Relaxed surfaces of NaSr2Y2Os6Si6 (Amm2)

Miller indices refer to the conventional cell with roughly a = 4.2 Å, b = 4.2 Å, c = 40.6 Å. A slab's termination, or an adsorbate's site, needn't be the most stable one. Unless it was free, the lattice is the bulk crystal's, which may come from another functional.

A (001) slab (2 Na, 12 Os, 12 Si, 4 Sr and 4 Y atoms), relaxed in r2SCAN with the first 20 atoms held:
34
Lattice="4.1996 0 0 0 8.4186 0 0 0 33.2019" pbc="T T F"
Si 0 0 12.396
Si 0 4.209 12.396
Os 2.1 0 13.502
Os 0 2.105 13.5
Os 2.1 4.209 13.502
Os 0 6.314 13.5
Si 2.1 2.105 14.616
Si 2.1 6.314 14.616
Y 0 0 15.841
Y 0 4.209 15.841
Si 2.1 2.105 17.107
Si 2.1 6.314 17.107
Os 2.1 0 18.233
Os 0 2.105 18.236
Os 2.1 4.209 18.233
Os 0 6.314 18.236
Si 0 0 19.363
Si 0 4.209 19.363
Y 2.1 2.105 20.628
Y 2.1 6.314 20.628
Na 0 0 8.129
Na 0 4.209 8.129
Sr 2.1 2.105 10.944
Sr 2.1 6.314 10.944
Si 0 0 21.864
Si 0 4.209 21.864
Os 2.1 0 22.978
Os 0 2.105 22.975
Os 2.1 4.209 22.978
Os 0 6.314 22.975
Si 2.1 2.105 24.106
Si 2.1 6.314 24.106
Sr 0 0 25.475
Sr 0 4.209 25.475

A (001) slab (1 Na, 6 Os, 6 Si, 2 Sr and 2 Y atoms), relaxed in r2SCAN with the first 9 atoms held:
17
Lattice="4.1996 0 0 0 4.2093 0 0 0 32.5321" pbc="T T F"
Y 0 2.105 12.576
Si 2.1 0 13.843
Os 0 0 14.972
Os 2.1 2.105 14.968
Si 0 2.105 16.098
Y 2.1 0 17.363
Si 0 2.105 18.589
Os 0 0 19.703
Os 2.1 2.105 19.706
Sr 2.1 0 7.727
Si 0 2.105 9.094
Os 0 0 10.222
Os 2.1 2.105 10.225
Si 2.1 0 11.338
Si 2.1 0 20.808
Sr 0 2.105 22.263
Na 2.1 0 25.089

A (117) slab (4 Na, 24 Os, 24 Si, 8 Sr and 8 Y atoms), relaxed in r2SCAN with the first 28 atoms held:
68
Lattice="5.946 0 0 1.4624 22.8975 0 0 0 25.9784" pbc="T T F"
Os 2.987 19.687 11.167
Os 5.96 19.685 11.165
Si 1.511 10.219 11.343
Y 4.477 16.925 11.426
Os 2.994 14.119 11.663
Os 5.967 14.116 11.662
Y 4.484 11.309 11.899
Si 1.504 18.017 11.983
Na 5.98 2.031 12.172
Os 5.974 8.549 12.159
Os 3.001 8.551 12.16
Sr 4.49 5.615 12.331
Si 1.511 12.438 12.475
Si 1.517 6.89 12.982
Si 4.477 20.003 12.997
Si 4.484 14.447 13.5
Sr 1.504 21.267 13.641
Os 2.994 18.334 13.814
Os 5.967 18.336 13.815
Si 4.49 8.868 13.991
Y 1.511 15.574 14.075
Os 3.001 12.765 14.31
Os 5.974 12.768 14.312
Y 1.517 9.958 14.547
Si 4.484 16.666 14.632
Na 3.014 0.68 14.82
Os 3.007 7.198 14.808
Os 5.98 7.2 14.809
Si 4.467 22.371 7.692
Sr 5.971 0.822 7.967
Si 4.476 16.992 8.37
Os 2.809 20.941 8.567
Os 6.131 20.943 8.567
Si 4.481 11.538 8.767
Y 1.501 18.169 8.897
Os 2.858 15.452 9.1
Os 6.098 15.454 9.1
Y 1.508 12.575 9.347
Si 4.472 19.334 9.3
Na 2.987 3.238 9.427
Sr 1.497 7.172 9.486
Os 2.967 9.952 9.56
Os 5.998 9.953 9.56
Si 4.479 13.798 9.78
Si 4.482 8.293 10.308
Si 1.498 21.445 10.489
Sr 4.47 22.595 10.919
Si 1.505 15.824 10.976
Si 4.489 11.062 15
Sr 1.494 4.271 15.147
Si 4.48 5.458 15.52
Si 1.514 18.601 15.665
Si 1.515 13.097 16.191
Os 3.03 16.942 16.413
Os 5.942 16.94 16.412
Sr 4.503 19.739 16.487
Y 4.486 14.316 16.627
Si 1.511 7.575 16.668
Os 3.136 11.446 16.875
Os 5.841 11.446 16.875
Y 4.483 8.735 17.076
Na 0.501 0.156 17.172
Si 1.514 15.356 17.204
Os 3.157 5.979 17.439
Os 5.776 5.997 17.436
Si 1.515 9.909 17.603
Sr 4.399 3.26 18.19
Si 1.471 4.617 18.392

A (102) slab (3 Na, 18 Os, 18 Si, 6 Sr and 6 Y atoms), relaxed in r2SCAN with the first 21 atoms held:
51
Lattice="4.2093 0 0 2.1047 20.8245 0 0 0 28.0401" pbc="T T F"
Si 2.105 12.567 11.813
Os 4.209 2.523 11.889
Os 4.209 13.648 12.036
Si 2.105 3.613 12.114
Y 2.105 15.941 12.508
Na 2.105 7.544 12.923
Os 4.209 18.287 12.991
Si 2.105 19.391 13.218
Sr 4.209 10.742 13.581
Si 4.209 1.006 13.721
Os 2.105 2.097 13.945
Os 2.105 13.227 14.093
Si 4.209 14.318 14.318
Sr 4.209 4.579 14.456
Si 4.209 16.758 14.82
Os 2.105 17.861 15.047
Y 4.209 20.206 15.53
Si 2.105 11.72 15.927
Os 4.209 1.676 16.002
Os 4.209 12.801 16.149
Si 2.105 2.766 16.227
Si 2.105 14.144 7.455
Os 4.209 14.748 8.017
Y 2.104 16.983 8.371
Os 4.209 19.124 8.98
Si 2.105 20.184 9.034
Sr 4.209 11.971 9.183
Si 4.209 1.798 9.575
Os 2.105 2.82 9.91
Sr 4.209 5.094 9.919
Na 2.105 8.807 9.996
Os 2.105 14.181 9.974
Si 4.209 15.225 10.301
Si 4.209 17.607 10.751
Os 2.105 18.713 10.956
Y 2.105 0.197 11.393
Y 2.105 15.132 16.643
Na 2.105 7.2 16.662
Os 4.209 17.446 17.084
Si 2.105 18.554 17.291
Si 4.209 0.114 17.765
Os 2.105 1.197 18.054
Os 2.105 12.531 18.126
Sr 4.209 10.322 18.252
Si 4.209 13.556 18.465
Sr 4.21 3.574 18.707
Si 4.209 15.988 19.002
Os 2.105 17.046 19.07
Y 4.209 19.304 19.578
Os 4.209 0.678 20.042
Si 2.105 1.611 20.408

A (124) slab (6 Na, 36 Os, 36 Si, 12 Sr and 12 Y atoms), relaxed in r2SCAN with the first 38 atoms held:
102
Lattice="9.3949 0 0 2.8115 20.7409 0 0 0 26.64" pbc="T T F"
Y 4.706 1.502 11.442
Sr 1.886 6.466 11.401
Sr 3.763 12.399 11.539
Y 10.338 17.364 11.498
Os 9.404 3.805 11.867
Os 5.64 19.72 11.933
Os 8.461 14.894 11.999
Si 7.526 0.087 12.137
Si 4.706 4.9 12.069
Si 3.763 15.99 12.201
Si 7.526 2.537 12.589
Si 6.583 13.635 12.723
Si 3.763 18.439 12.653
Os 2.829 3.632 12.791
Na 4.706 8.847 12.797
Os 11.281 14.721 12.924
Os 8.461 19.546 12.857
Y 0.952 1.161 13.292
Sr 7.526 6.124 13.251
Y 6.583 17.023 13.348
Sr 9.404 12.057 13.389
Os 5.649 3.464 13.717
Os 4.706 14.553 13.849
Os 11.281 19.379 13.783
Si 0.952 4.559 13.919
Si 6.583 20.487 13.988
Si 9.404 15.648 14.052
Si 3.772 2.196 14.44
Si 9.404 18.098 14.503
Os 8.469 3.291 14.642
Na 10.347 8.505 14.647
Si 2.829 13.294 14.574
Os 4.706 19.205 14.708
Os 7.526 14.38 14.774
Y 6.592 0.819 15.142
Sr 3.772 5.783 15.101
Sr 5.649 11.716 15.239
Y 2.829 16.682 15.199
Sr 9.473 6.857 7.495
Y 8.325 18.114 8.137
Si 2.72 5.422 8.347
Os 6.889 15.527 8.44
Os 4 20.24 8.44
Os 7.833 4.308 8.45
Si 5.425 0.727 8.587
Si 11.135 16.679 8.607
Si 5.691 3.165 8.874
Si 4.749 14.622 8.914
Si 11.343 19.109 8.91
Sr 5.601 6.466 9.029
Os 0.827 4.347 9.151
Os 6.442 20.136 9.19
Na 10.753 10.735 9.27
Os 9.303 15.452 9.296
Sr 7.461 12.817 9.537
Y 8.454 1.745 9.625
Y 4.703 17.686 9.652
Os 3.769 4.115 9.965
Os 9.437 20.045 10.033
Os 2.821 15.235 10.08
Si 1.863 0.492 10.394
Si 8.445 5.441 10.383
Si 7.501 16.4 10.498
Si 1.888 2.881 10.727
Na 8.124 8.968 10.846
Si 10.344 13.919 10.834
Si 7.519 18.792 10.838
Os 6.586 3.974 10.935
Os 2.814 19.876 11
Os 5.63 15.075 11.071
Os 1.903 3.114 15.569
Os 7.53 19.046 15.64
Os 10.334 14.205 15.697
Si 6.583 4.219 15.799
Si 2.828 20.131 15.803
Si 5.632 15.297 15.923
Si 9.432 1.781 16.138
Si 5.666 17.689 16.246
Si 8.463 12.753 16.274
Os 4.707 2.929 16.562
Os 10.304 18.877 16.607
Na 7.998 9.312 16.73
Os 3.758 14.04 16.678
Y 2.824 0.497 16.994
Y 8.461 16.446 17.018
Sr 9.398 5.369 17.139
Os 7.621 2.708 17.346
Os 6.661 13.812 17.484
Os 3.902 18.786 17.451
Si 2.778 3.556 17.726
Sr 1.816 11.748 17.663
Si 8.396 19.808 17.732
Si 11.233 15.014 17.759
Na 4.636 8.978 17.92
Si 5.786 1.49 18.043
Si 11.504 17.45 18.048
Os 0.644 2.651 18.2
Os 9.061 13.929 18.185
Os 6.349 18.676 18.2
Si 4.782 12.657 18.253
Y 8.597 0.064 18.503
Sr 7.435 11.791 19.693

A (013) slab (3 Na, 18 Os, 18 Si, 6 Sr and 6 Y atoms), relaxed in r2SCAN with the first 21 atoms held:
51
Lattice="4.1996 0 0 0 21.3515 0 0 0 28.9088" pbc="T T F"
Os 2.1 9.498 12.048
Y 2.1 2.068 12.145
Y 0 7.264 12.74
Os 0 21.185 12.837
Si 2.1 20.119 13.167
Sr 2.1 12.544 13.308
Os 2.1 4.979 13.447
Si 0 3.9 13.781
Os 0 10.123 14.058
Si 2.1 9.056 14.388
Na 2.1 16.285 14.353
Si 0 1.52 14.518
Os 2.1 0.453 14.848
Si 2.1 6.677 15.125
Os 0 5.598 15.459
Sr 0 19.386 15.597
Si 0 11.799 15.742
Os 2.1 10.743 16.069
Y 2.1 3.313 16.166
Y 0 8.509 16.761
Os 0 1.078 16.858
Si 0 8.927 7.646
Os 2.1 8.038 8.122
Y 0 5.915 8.784
Sr 2.1 11.038 9.109
Os 2.1 3.75 9.529
Si 0 2.697 9.705
Os 0 8.79 10.041
Na 2.1 14.968 10.328
Si 0 0.321 10.46
Si 2.1 7.755 10.453
Os 2.1 20.684 10.897
Si 2.1 5.431 11.148
Sr 0 18.41 11.158
Os 0 4.347 11.464
Si 0 10.546 11.691
Si 2.1 0.018 17.217
Os 2.1 6.234 17.442
Sr 2.1 13.512 17.745
Si 0 5.149 17.758
Os 0 11.254 18.013
Si 0 2.822 18.449
Si 2.1 10.265 18.45
Na 2.1 17.554 18.389
Os 2.1 1.785 18.863
Si 2.1 7.887 19.202
Os 0 6.834 19.374
Sr 0 20.887 19.796
Y 2.1 4.668 20.121
Os 0 2.546 20.78
Si 2.1 1.66 21.257

A (013) slab (5 Na, 30 Os, 30 Si, 10 Sr and 10 Y atoms), relaxed in r2SCAN with the first 21 atoms held:
85
Lattice="4.1996 0 0 0 21.3515 0 0 0 36.9509" pbc="T T F"
Os 2.1 10.743 16.069
Y 2.1 3.313 16.166
Y 0 8.509 16.761
Os 0 1.078 16.858
Si 2.1 0.012 17.188
Sr 2.1 13.789 17.329
Os 2.1 6.224 17.468
Si 0 5.144 17.802
Os 0 11.367 18.079
Si 2.1 10.301 18.409
Na 2.1 17.53 18.375
Si 0 2.764 18.539
Os 2.1 1.698 18.869
Si 2.1 7.921 19.146
Os 0 6.843 19.48
Sr 0 20.631 19.618
Si 0 13.044 19.763
Os 2.1 11.987 20.09
Y 2.1 4.558 20.187
Y 0 9.754 20.782
Os 0 2.323 20.879
Si 0 8.851 7.652
Os 2.1 7.988 8.157
Y 0 5.881 8.802
Sr 2.1 11.002 9.078
Os 2.1 3.802 9.569
Si 0 2.757 9.713
Os 0 8.775 10.05
Na 2.1 14.978 10.225
Si 0 0.399 10.431
Si 2.1 7.755 10.493
Os 2.1 20.761 10.847
Sr 0 18.524 10.939
Si 2.1 5.444 11.225
Os 0 4.364 11.525
Si 0 10.563 11.667
Os 2.1 9.532 12.04
Y 2.1 2.12 12.133
Y 0 7.28 12.78
Os 0 21.226 12.809
Si 2.1 20.129 13.095
Sr 2.1 12.545 13.259
Os 2.1 4.953 13.519
Na 2.1 16.481 13.833
Si 0 3.878 13.852
Os 0 10.143 14.032
Si 2.1 9.074 14.38
Si 0 1.509 14.529
Os 2.1 0.422 14.828
Si 2.1 6.701 15.137
Os 0 5.618 15.478
Sr 0 19.402 15.534
Si 0 11.8 15.734
Si 2.1 1.262 21.218
Sr 2.1 15.012 21.405
Os 2.1 7.45 21.469
Si 0 6.365 21.812
Os 0 12.64 22.119
Si 2.1 11.555 22.419
Si 0 3.993 22.569
Na 2.1 18.651 22.671
Os 2.1 2.926 22.917
Si 2.1 9.189 23.096
Os 0 8.115 23.429
Sr 0 0.528 23.691
Si 0 14.271 23.851
Os 2.1 13.192 24.142
Y 2.1 5.79 24.169
Y 0 10.952 24.815
Os 0 3.535 24.911
Si 2.1 2.496 25.285
Os 2.1 8.713 25.424
Si 0 7.631 25.724
Sr 2.1 15.933 25.887
Os 0 13.686 26.104
Si 0 5.316 26.453
Si 2.1 12.695 26.524
Na 2.1 20.045 26.511
Os 2.1 4.294 26.899
Si 2.1 10.326 27.235
Os 0 9.279 27.375
Sr 0 2.067 27.876
Y 2.1 7.197 28.142
Os 0 5.092 28.789
Si 2.1 4.233 29.295

A (117) slab (4 Na, 24 Os, 24 Si, 8 Sr and 8 Y atoms), relaxed in r2SCAN with the first 26 atoms held:
68
Lattice="5.946 0 0 1.4624 22.8975 0 0 0 25.817" pbc="T T F"
Y 4.47 14.012 10.905
Si 1.49 20.719 10.989
Na 5.967 4.734 11.178
Os 2.987 11.253 11.166
Os 5.96 11.251 11.165
Sr 4.477 8.317 11.337
Si 1.497 15.14 11.48
Si 1.504 9.592 11.988
Si 4.463 22.705 12.002
Si 4.47 17.149 12.505
Sr 5.974 1.071 12.647
Os 2.98 21.036 12.819
Os 5.953 21.038 12.821
Si 4.477 11.57 12.997
Y 1.497 18.276 13.08
Os 2.987 15.467 13.316
Os 5.96 15.47 13.317
Y 1.504 12.66 13.553
Si 4.47 19.368 13.637
Na 3.001 3.382 13.826
Os 2.994 9.9 13.813
Os 5.967 9.902 13.814
Sr 1.511 6.966 13.985
Si 4.477 13.789 14.129
Si 4.484 8.241 14.636
Si 1.497 21.354 14.65
Si 4.469 19.618 7.261
Si 4.471 14.188 7.799
Os 2.862 18.143 8.083
Os 6.075 18.141 8.082
Y 1.494 20.778 8.081
Y 1.498 15.312 8.387
Sr 1.489 9.85 8.509
Os 2.894 12.65 8.592
Os 6.047 12.648 8.592
Si 4.469 16.476 8.761
Na 2.406 6.088 9.152
Si 5.98 0.857 9.319
Si 4.469 11.007 9.314
Sr 3.012 2.197 9.631
Si 1.495 18.474 9.996
Os 3.15 22.26 10.096
Os 5.783 22.264 10.097
Y 4.467 19.509 10.378
Si 1.498 12.95 10.46
Os 3.014 16.785 10.663
Os 5.924 16.784 10.663
Si 1.502 15.825 15.1
Y 4.472 17.03 15.307
Sr 4.488 22.529 15.376
Os 3.027 19.691 15.545
Os 5.914 19.691 15.546
Si 1.503 10.322 15.673
Si 1.498 17.992 15.945
Os 3.029 14.293 16.037
Os 5.921 14.292 16.038
Y 4.474 11.555 16.079
Na 0.339 2.658 16.167
Os 3.145 8.771 16.491
Os 5.79 8.785 16.496
Si 1.503 12.631 16.617
Sr 4.424 6.006 17.099
Si 1.48 7.342 17.342
Si 4.471 19.13 17.464
Os 2.97 17.284 17.6
Os 5.974 17.287 17.602
Si 4.475 15.357 17.667
Sr 1.497 19.922 18.434

A (115) slab (4 Na, 24 Os, 24 Si, 8 Sr and 8 Y atoms), relaxed in r2SCAN with the first 27 atoms held:
68
Lattice="5.946 0 0 -1.5037 21.7086 0 0 0 26.4159" pbc="T T F"
Si 1.497 16.58 11.346
Sr 2.994 3.776 11.427
Os 0.014 12.681 11.508
Os 2.987 12.684 11.509
Os 1.511 0.889 11.957
Os 4.484 0.886 11.956
Sr 4.477 9.79 12.036
Si 4.47 18.699 12.118
Na 0.021 6.214 12.315
Si 1.504 11.135 12.526
Y 1.497 19.888 12.552
Si 4.47 21.04 12.971
Os 0.014 17.131 13.129
Os 2.987 17.128 13.128
Si 4.477 13.221 13.287
Si 3.001 1.426 13.735
Y 1.504 14.372 13.706
Si 4.477 15.562 14.139
Sr 0.028 2.758 14.22
Os 0.021 11.666 14.302
Os 2.994 11.664 14.301
Os 0.014 21.577 14.749
Sr 1.511 8.773 14.83
Os 2.987 21.579 14.75
Si 1.504 17.681 14.912
Na 3.001 5.196 15.109
Si 4.484 10.117 15.32
Si 4.469 15.106 7.774
Si 2.994 3.235 8.232
Sr 0.017 4.596 8.35
Y 1.496 16.283 8.406
Si 4.469 17.364 8.688
Os 0.125 13.699 8.764
Os 2.868 13.699 8.764
Sr 1.476 10.859 9.124
Os 1.329 1.895 9.235
Os 4.662 1.895 9.235
Na 3.007 7.056 9.478
Si 1.496 19.745 9.544
Si 4.468 12.181 9.705
Y 4.468 20.86 9.903
Si 2.996 0.404 10.128
Os 0.001 18.145 10.294
Os 2.992 18.145 10.295
Si 1.498 14.26 10.591
Y 4.471 15.296 10.968
Si 0.022 2.576 11.095
Y 4.476 18.907 15.364
Si 1.503 19.98 15.658
Os -0.001 16.144 15.911
Os 3.008 16.145 15.911
Si 1.502 12.22 16.094
Si 0.038 0.331 16.565
Y 4.473 13.479 16.645
Si 1.504 14.542 16.863
Os -0.146 10.791 17.112
Os 3.123 10.77 17.107
Sr 3.033 1.618 17.204
Na 0.52 4.94 17.501
Os 0.127 20.512 17.476
Os 2.884 20.511 17.476
Si 4.477 16.802 17.724
Sr 4.398 8.106 18.008
Si 1.468 9.444 18.12
Y 1.503 17.765 18.079
Os 0.033 15.231 18.536
Os 2.975 15.231 18.536
Si 4.478 19.112 18.472

A (100) slab (3 Na, 18 Os, 18 Si, 6 Sr and 6 Y atoms), relaxed in r2SCAN with the first 17 atoms held:
51
Lattice="4.2093 0 0 2.1047 20.3966 0 0 0 25.8989" pbc="T T F"
Os 2.105 0.003 11.9
Si 4.209 1.13 11.9
Si 4.209 3.621 11.9
Os 2.105 4.735 11.9
Sr 4.209 7.269 11.9
Si 2.105 14.56 11.9
Os 4.209 15.664 11.9
Y 2.105 18.004 11.9
Os 0 0 13.999
Y 2.105 2.395 13.999
Os 4.209 4.738 13.999
Si 2.105 5.851 13.999
Na 2.105 9.864 13.999
Sr 4.209 13.128 13.999
Os 2.105 15.666 13.999
Si 4.209 16.78 13.999
Si 4.209 19.271 13.999
Sr 4.209 6.742 7.317
Si 4.209 1.035 7.646
Si 2.105 14.87 7.554
Si 4.209 3.522 7.687
Os 4.209 15.85 7.737
Y 2.105 18.084 7.743
Os 2.105 4.586 7.792
Os 4.209 20.381 7.793
Na 2.105 9.61 9.544
Sr 4.209 13.254 9.586
Y 2.105 2.34 9.785
Os 4.209 4.716 9.809
Si 2.105 5.832 9.775
Os 2.105 15.727 9.792
Si 4.209 19.27 9.844
Os 2.105 20.393 9.821
Si 4.209 16.842 9.86
Si 4.209 1.146 16.047
Si 4.209 3.569 16.038
Os 2.105 0.024 16.073
Os 2.105 4.687 16.106
Si 2.105 14.583 16.147
Os 4.209 15.692 16.095
Y 2.105 18.068 16.104
Sr 4.209 7.165 16.333
Na 2.105 11.052 17.082
Os 4.209 0.054 18.104
Os 2.105 15.879 18.103
Y 2.105 2.323 18.161
Os 4.209 4.559 18.161
Si 4.209 16.942 18.198
Si 2.105 5.533 18.348
Si 4.209 19.404 18.253
Sr 4.209 13.85 18.815
